Relaxed surfaces of Cu3NiTe8 (P-3m1)

Miller indices refer to the conventional cell with roughly a = 3.9 Å, c = 20.6 Å. A slab's termination, or an adsorbate's site, needn't be the most stable one. Unless it was free, the lattice is the bulk crystal's, which may come from another functional.

A (12-33) slab (27 Cu, 9 Ni and 72 Te atoms), relaxed in r2SCAN+rVV10 with the first 40 atoms held:
108
Lattice="10.4236 0 0 -0.7445 20.8905 0 0 0 25.7026" pbc="T T F"
Cu 5.956 6.018 10.798
Te 0 9.949 10.932
Te 8.19 7.431 10.969
Ni 2.234 11.281 11.118
Te 4.467 12.613 11.305
Te 6.701 15.131 11.268
Cu 8.935 16.544 11.439
Te 0.745 18.045 11.593
Te 2.978 20.369 11.593
Cu 5.956 0.955 11.752
Te 8.19 2.432 11.911
Te 0 4.756 11.91
Cu 2.234 6.257 12.065
Te 4.467 7.67 12.236
Te 6.701 10.188 12.199
Ni 8.935 11.52 12.385
Te 2.978 15.37 12.535
Te 0.745 12.852 12.572
Cu 5.212 16.783 12.706
Te 7.445 18.284 12.861
Te 9.679 20.608 12.86
Cu 2.234 1.194 13.019
Te 4.467 2.67 13.178
Te 6.701 4.995 13.178
Cu 8.935 6.496 13.332
Te 0.745 7.909 13.503
Te 2.978 10.427 13.466
Ni 5.212 11.759 13.653
Te 7.445 13.091 13.839
Te 9.679 15.609 13.802
Cu 1.489 17.022 13.973
Te 3.723 18.522 14.128
Te 5.956 20.847 14.127
Cu 8.935 1.433 14.286
Te 0.745 2.909 14.446
Te 2.978 5.234 14.445
Cu 5.212 6.735 14.6
Te 9.679 10.665 14.734
Te 7.445 8.148 14.771
Ni 1.489 11.998 14.92
Te 7.354 15.108 7.016
Te 0.823 9.451 7.265
Te 4.98 11.989 7.678
Ni 2.893 10.671 7.797
Te 1.164 17.276 7.75
Te 3.896 19.648 7.845
Te 7.39 17.837 7.945
Te 8.587 1.69 8.031
Cu 9.345 16.209 8.106
Cu 6.611 0.226 8.257
Te 0.883 4.051 8.27
Te 5.239 6.428 8.282
Te 3.807 14.522 8.407
Cu 2.944 5.496 8.585
Te 7.503 9.517 8.596
Ni 9.648 10.823 8.75
Te 0.183 19.726 8.684
Te 7.397 4.337 8.898
Te 1.314 12.235 8.851
Cu 5.838 15.994 8.854
Cu 3.004 0.27 9.148
Te 1.172 7.281 9.136
Te 4.983 1.964 9.338
Cu 9.602 5.646 9.523
Te 3.817 9.633 9.85
Ni 5.953 11.065 9.917
Te 8.176 12.404 10.037
Te -0.051 14.943 10.021
Te 4.346 17.696 10.023
Cu 2.164 16.31 10.081
Cu 9.562 0.8 10.338
Te 1.386 1.988 10.252
Te 6.895 20.029 10.404
Te 3.856 4.492 10.789
Te 3.614 13.404 14.939
Cu 8.243 17.256 15.299
Te -0.235 18.927 15.284
Te 5.99 16.059 15.443
Te 7.28 3.284 15.614
Cu 5.312 1.636 15.675
Te 3.079 0.384 15.793
Te 6.076 10.857 15.943
Te 9.813 5.554 15.976
Cu 1.573 6.996 15.969
Ni 8.2 12.281 16.044
Te 3.805 8.349 16.06
Te -0.029 13.541 16.291
Te 2.355 16.15 16.446
Cu 4.434 17.785 16.602
Te 9.863 0.469 16.675
Cu 1.482 2.136 16.874
Ni 4.554 12.481 17.014
Cu 8.381 7.276 17.16
Te 2.36 11.402 17.222
Te 6.582 19.246 17.177
Te 0.095 8.67 17.325
Te 3.605 3.508 17.351
Te 6.624 13.801 17.368
Cu 0.774 17.884 17.485
Cu 8.249 2.271 17.834
Te 8.953 16.966 17.782
Cu 4.876 7.075 17.931
Te 2.788 19.307 17.89
Te 6.235 0.843 18.092
Te 10.289 3.642 18.205
Te 6.849 5.489 18.215
Te 2.665 5.939 18.292
Te 6.884 8.225 18.986
